Relaxed surfaces of Sc5ZrN4 (C2/m)

Miller indices refer to the conventional cell with roughly a = 14.0 Å, b = 3.2 Å, c = 6.5 Å, beta = 103.5°. A slab's termination, or an adsorbate's site, needn't be the most stable one. Unless it was free, the lattice is the bulk crystal's, which may come from another functional.

A (100) slab with O added as an adsorbate (16 N, 1 O, 20 Sc and 4 Zr atoms), relaxed in r2SCAN with the first 26 atoms held:
41
Lattice="6.4272 0 0 0 6.4812 0 0 0 26.3595" pbc="T T F"
Sc 1.607 4.986 6.345
Sc 4.82 4.986 6.345
N 0 6.471 6.263
N 3.214 6.471 6.263
Sc 1.607 1.474 6.353
Sc 4.82 1.474 6.353
N 1.607 1.624 8.522
N 4.82 1.624 8.522
Sc 0 3.242 8.51
Sc 3.214 3.242 8.51
N 1.607 4.83 8.516
N 4.82 4.83 8.516
Zr 0 6.468 8.556
Zr 3.214 6.468 8.556
Sc 1.607 1.51 10.743
Sc 4.82 1.51 10.743
N 0 0.007 10.829
N 3.214 0.007 10.829
Sc 1.607 4.957 10.804
Sc 4.82 4.957 10.804
N 1.607 4.83 13.031
N 4.82 4.83 13.031
Sc 0 3.327 13.117
Sc 3.214 3.327 13.117
Sc 0 6.362 13.055
Sc 3.214 6.362 13.055
Sc 1.607 1.597 15.32
N 0 3.206 15.346
N 3.213 3.206 15.346
Zr 4.82 4.85 15.289
Zr 1.607 4.852 15.31
N 0.001 0.014 15.35
N 3.213 0.014 15.35
Sc 4.82 1.595 15.379
O 4.82 1.607 17.549
Sc 3.248 3.333 17.495
Sc 6.393 3.333 17.495
Sc 3.248 6.363 17.5
Sc 6.393 6.364 17.5
N 1.607 4.847 17.6
N 4.82 4.849 17.596

A (100) slab with H added as an adsorbate (1 H, 16 N, 20 Sc and 4 Zr atoms), relaxed in RPBE with the first 26 atoms held:
41
Lattice="6.4902 0 0 0 6.5459 0 0 0 26.4699" pbc="T T F"
N 0 6.529 6.254
N 3.245 6.529 6.254
Sc 1.623 1.479 6.358
Sc 4.868 1.479 6.358
Sc 1.623 5.033 6.351
Sc 4.868 5.033 6.351
N 1.623 1.63 8.543
N 4.868 1.63 8.543
Sc 0 3.269 8.529
Sc 3.245 3.269 8.529
N 1.623 4.874 8.537
N 4.868 4.874 8.537
Zr 0 6.525 8.576
Zr 3.245 6.525 8.576
Sc 1.623 1.516 10.78
Sc 4.868 1.516 10.78
Sc 1.623 5.002 10.846
Sc 4.868 5.002 10.846
N 0 0.003 10.872
N 3.245 0.003 10.872
N 1.623 4.867 13.098
N 4.868 4.867 13.098
Sc 0 6.414 13.124
Sc 3.245 6.414 13.124
Sc 0 3.354 13.19
Sc 3.245 3.354 13.19
Sc 1.623 1.6 15.405
Sc 4.868 1.6 15.419
N 0.001 3.238 15.416
N 3.244 3.238 15.416
Zr 1.623 4.892 15.397
Zr 4.868 4.892 15.388
N 0.001 6.545 15.421
N 3.244 6.545 15.421
H 1.623 1.615 17.604
Sc 3.262 3.406 17.603
Sc 6.473 3.406 17.603
Sc 3.262 6.37 17.609
Sc 6.473 6.37 17.609
N 1.623 4.887 17.732
N 4.868 4.887 17.714

A (100) slab with H added as an adsorbate (1 H, 16 N, 20 Sc and 4 Zr atoms), relaxed in RPBE with the first 26 atoms held:
41
Lattice="6.4902 0 0 0 6.5459 0 0 0 26.4699" pbc="T T F"
N 0 6.529 6.254
N 3.245 6.529 6.254
Sc 1.623 1.479 6.358
Sc 4.868 1.479 6.358
Sc 1.623 5.033 6.351
Sc 4.868 5.033 6.351
N 1.623 1.63 8.543
N 4.868 1.63 8.543
Sc 0 3.269 8.529
Sc 3.245 3.269 8.529
N 1.623 4.874 8.537
N 4.868 4.874 8.537
Zr 0 6.525 8.576
Zr 3.245 6.525 8.576
Sc 1.623 1.516 10.78
Sc 4.868 1.516 10.78
Sc 1.623 5.002 10.846
Sc 4.868 5.002 10.846
N 0 0.003 10.872
N 3.245 0.003 10.872
N 1.623 4.867 13.098
N 4.868 4.867 13.098
Sc 0 6.414 13.124
Sc 3.245 6.414 13.124
Sc 0 3.354 13.19
Sc 3.245 3.354 13.19
N 0 0.004 15.441
Sc 1.627 1.602 15.414
Sc 4.863 1.602 15.414
N 0 3.234 15.436
N 3.245 3.254 15.411
Zr 1.607 4.892 15.402
Zr 4.883 4.892 15.402
N 3.245 6.53 15.418
Sc 3.245 3.395 17.596
Sc 3.245 6.381 17.602
Sc 0 3.325 17.684
N 1.63 4.887 17.717
N 4.861 4.887 17.717
Sc 0 6.45 17.693
H 0 1.617 18.903

A (100) slab with OH added as an adsorbate (1 H, 16 N, 1 O, 20 Sc and 4 Zr atoms), relaxed in RPBE with the first 26 atoms held:
42
Lattice="6.4902 0 0 0 6.5459 0 0 0 26.4699" pbc="T T F"
N 0 6.529 6.254
N 3.245 6.529 6.254
Sc 1.623 1.479 6.358
Sc 4.868 1.479 6.358
Sc 1.623 5.033 6.351
Sc 4.868 5.033 6.351
N 1.623 1.63 8.543
N 4.868 1.63 8.543
Sc 0 3.269 8.529
Sc 3.245 3.269 8.529
N 1.623 4.874 8.537
N 4.868 4.874 8.537
Zr 0 6.525 8.576
Zr 3.245 6.525 8.576
Sc 1.623 1.516 10.78
Sc 4.868 1.516 10.78
Sc 1.623 5.002 10.846
Sc 4.868 5.002 10.846
N 0 0.003 10.872
N 3.245 0.003 10.872
N 1.623 4.867 13.098
N 4.868 4.867 13.098
Sc 0 6.414 13.124
Sc 3.245 6.414 13.124
Sc 0 3.354 13.19
Sc 3.245 3.354 13.19
N 3.254 0.012 15.434
N 6.481 0.012 15.433
Sc 1.623 1.602 15.41
Sc 4.868 1.601 15.364
N 3.254 3.227 15.431
N 6.481 3.227 15.431
Zr 1.623 4.893 15.388
Zr 4.867 4.893 15.39
Sc 0.014 3.415 17.602
Sc 3.231 3.414 17.602
Sc 0.013 6.367 17.607
Sc 3.231 6.368 17.609
N 1.623 4.89 17.731
N 4.867 4.89 17.723
O 4.86 1.615 18.012
H 4.888 1.626 18.994

A (100) slab with OH added as an adsorbate (1 H, 16 N, 1 O, 20 Sc and 4 Zr atoms), relaxed in RPBE with the first 26 atoms held:
42
Lattice="6.4902 0 0 0 6.5459 0 0 0 26.4699" pbc="T T F"
N 0 6.529 6.254
N 3.245 6.529 6.254
Sc 1.623 1.479 6.358
Sc 4.868 1.479 6.358
Sc 1.623 5.033 6.351
Sc 4.868 5.033 6.351
N 1.623 1.63 8.543
N 4.868 1.63 8.543
Sc 0 3.269 8.529
Sc 3.245 3.269 8.529
N 1.623 4.874 8.537
N 4.868 4.874 8.537
Zr 0 6.525 8.576
Zr 3.245 6.525 8.576
Sc 1.623 1.516 10.78
Sc 4.868 1.516 10.78
Sc 1.623 5.002 10.846
Sc 4.868 5.002 10.846
N 0 0.003 10.872
N 3.245 0.003 10.872
N 1.623 4.867 13.098
N 4.868 4.867 13.098
Sc 0 6.414 13.124
Sc 3.245 6.414 13.124
Sc 0 3.354 13.19
Sc 3.245 3.354 13.19
N 3.246 0.003 15.445
Sc 1.621 1.602 15.416
Sc 4.871 1.602 15.423
N 3.246 3.236 15.44
N 6.489 3.257 15.406
Zr 1.638 4.893 15.402
Zr 4.85 4.893 15.407
N 6.489 6.529 15.412
Sc 0.005 3.407 17.581
Sc 0.005 6.371 17.59
Sc 3.234 3.33 17.705
N 1.625 4.887 17.72
N 4.863 4.887 17.722
Sc 3.235 6.449 17.714
O 3.19 1.617 19.066
H 3.961 1.619 19.666

A (112) slab (20 N, 25 Sc and 5 Zr atoms), relaxed in r2SCAN:
50
Lattice="7.1581 0 0 0.0287 9.1276 0 0 0 25.2385" pbc="T T F"
Sc 3.91 7.023 7.43
Sc 3.8 2.102 7.63
N 3.804 9.078 7.593
N 5.757 2.243 8.301
N 5.797 6.828 8.278
Sc 5.761 4.531 8.448
Zr 5.766 9.106 8.509
Sc 0.672 6.925 8.906
Sc 0.639 2.137 9.101
N 0.721 9.049 9.127
Sc 2.825 0.019 9.557
N 2.823 2.256 9.572
Sc 2.86 4.464 9.715
N 4.992 4.545 10.429
Zr 4.984 2.244 10.492
Sc 5.008 6.787 10.527
N 5.013 9.049 10.469
Sc 7.122 0.03 11.177
N 7.162 2.221 11.209
Sc 7.126 4.433 11.254
Sc 2.155 2.308 11.763
N 2.101 4.514 11.845
Sc 2.131 6.706 11.98
N 4.245 2.202 12.638
Zr 4.258 4.497 12.619
N 4.272 6.791 12.6
Sc 4.273 9.06 12.619
Sc 6.386 2.287 13.258
N 6.415 4.479 13.394
Sc 6.362 6.685 13.476
Sc 1.391 4.561 13.985
N 1.355 6.772 14.029
Sc 1.395 8.963 14.061
Sc 3.509 2.206 14.711
Zr 3.533 6.749 14.746
N 3.525 4.448 14.81
N 3.533 9.072 14.769
Sc 5.657 4.529 15.524
N 5.694 6.737 15.667
Sc 5.691 8.974 15.681
Sc 0.72 6.856 16.138
N 0.667 9.071 16.111
Sc 0.686 2.068 16.333
Zr 2.78 9.015 16.729
Sc 2.756 4.462 16.79
N 2.759 6.75 16.937
N 2.72 2.165 16.961
Sc 4.717 6.891 17.609
N 4.741 9.042 17.646
Sc 4.606 1.97 17.808

A (203) slab (24 N, 30 Sc and 6 Zr atoms), relaxed in r2SCAN with the first 24 atoms held:
60
Lattice="3.2136 0 0 1.6068 23.3048 0 0 0 27.7742" pbc="T T F"
Sc 3.214 12.643 11.705
N 1.607 2.373 11.765
Sc 1.607 15.455 11.998
Zr 3.214 18.168 12.216
Sc 1.607 20.882 12.434
Sc 1.607 0.389 12.728
N 3.214 10.659 12.668
N 1.607 13.442 12.972
Sc 3.214 3.158 13.16
N 3.214 16.179 13.347
Sc 1.607 5.928 13.591
N 1.607 18.963 13.652
Sc 3.214 8.739 13.885
Zr 1.607 11.453 14.103
Sc 3.214 14.166 14.321
N 1.607 3.943 14.554
Sc 1.607 16.978 14.615
N 3.214 6.727 14.859
Sc 3.214 19.748 15.046
N 1.607 9.464 15.234
N 3.214 12.247 15.538
Sc 1.607 22.517 15.478
Sc 1.607 2.024 15.771
Zr 3.214 4.737 15.989
Sc 1.607 23.245 7.727
Sc 1.607 2.67 7.847
Sc 3.214 5.569 8.211
Zr 1.607 8.236 8.643
N 1.607 0.73 8.908
N 3.214 3.541 9.136
N 1.607 6.276 9.565
Sc 3.214 16.601 9.585
Sc 1.607 19.366 9.729
N 3.214 8.996 9.946
Sc 3.214 22.157 10.152
Zr 3.214 1.571 10.314
Sc 1.607 4.255 10.5
N 1.607 17.362 10.772
Sc 3.214 7.007 10.905
N 3.214 20.151 11.063
Sc 1.607 9.842 11.254
N 1.607 22.896 11.511
Sc 1.607 7.384 16.305
N 3.214 14.788 16.387
N 1.607 20.599 16.435
Sc 3.214 10.318 16.511
Sc 1.607 13.363 16.658
N 1.607 0.087 16.751
N 3.214 2.832 17.138
N 1.607 5.444 17.254
Sc 3.214 16.236 17.75
Sc 1.607 18.832 17.79
Zr 3.214 21.468 17.879
Sc 3.214 0.811 18.184
Sc 1.607 3.706 18.343
N 1.607 16.968 19.011
N 3.214 19.639 19.145
N 1.607 22.22 19.131
Sc 3.214 17.835 20.227
Sc 1.607 20.577 20.313

A (20-3) slab (20 N, 25 Sc and 5 Zr atoms), relaxed in r2SCAN with the first 21 atoms held:
50
Lattice="3.2136 0 0 1.6068 20.4139 0 0 0 26.9869" pbc="T T F"
Zr 1.607 20.159 11.34
N 3.214 2.027 11.502
Sc 3.214 4.242 11.807
N 3.214 6.515 11.859
Sc 3.214 8.7 12.158
Sc 3.214 13.269 12.417
Sc 3.214 17.839 12.675
Sc 1.607 1.882 13.026
N 3.214 20.024 12.974
N 1.607 4.097 13.332
Zr 1.607 6.38 13.493
N 1.607 8.662 13.655
Sc 1.607 10.877 13.961
N 1.607 13.149 14.012
Sc 1.607 15.335 14.311
Sc 1.607 19.904 14.57
Sc 3.214 4.059 14.829
N 3.214 6.245 15.128
Sc 3.214 8.517 15.179
N 3.214 10.732 15.485
Zr 3.214 13.014 15.647
Sc 1.607 11.848 7.393
N 1.607 13.828 7.737
Sc 1.607 15.868 7.873
Sc 1.607 20.3 8.279
N 3.214 11.439 8.77
Zr 3.214 13.631 9.267
N 3.214 15.857 9.343
Sc 3.214 18.009 9.68
N 3.214 20.28 9.697
Sc 1.607 2.105 9.934
Sc 1.607 11.12 10.288
Sc 1.607 6.579 10.453
N 1.607 13.37 10.844
Sc 1.607 15.697 10.925
N 1.607 17.878 11.226
N 3.214 15.229 15.854
Sc 3.214 17.392 16.112
N 3.214 19.783 16.137
Sc 1.607 6.147 16.538
Sc 1.607 1.629 16.686
Sc 1.607 10.778 16.981
N 1.607 12.826 17.087
Sc 1.607 14.987 17.425
N 1.607 17.283 17.657
Zr 1.607 19.517 17.71
N 3.214 1.31 18.193
Sc 3.214 17.308 19.141
N 3.214 19.348 19.234
Sc 1.607 0.91 19.572

A (20-1) slab (12 N, 15 Sc and 3 Zr atoms), relaxed in r2SCAN with the first 13 atoms held:
30
Lattice="3.2136 0 0 1.6068 8.3426 0 0 0 30.7224" pbc="T T F"
Sc 3.214 7.416 12.682
Sc 1.607 4.57 12.77
Sc 3.214 1.724 12.858
N 1.607 0.813 14.088
N 3.214 3.643 14.075
Sc 3.214 0.007 15.351
Zr 1.607 2.684 15.405
Sc 3.214 5.36 15.459
N 3.214 1.724 16.735
N 1.607 4.555 16.722
Sc 1.607 0.797 18.04
Sc 3.214 3.643 17.952
Sc 1.607 6.294 18.128
Sc 3.214 5.675 7.622
Sc 3.214 0.026 7.717
N 1.607 4.728 8.753
N 3.214 7.48 8.834
Sc 3.214 3.813 9.905
Sc 1.607 0.845 10.249
Zr 1.607 6.492 10.164
N 3.214 5.475 11.466
N 1.607 8.326 11.502
N 1.607 8.245 19.331
N 3.214 5.374 19.358
Zr 3.214 7.247 20.577
Sc 1.607 4.628 20.706
Sc 3.214 1.56 20.892
N 1.607 6.363 21.814
N 1.607 0.578 22.09
Sc 1.607 7.893 23.086
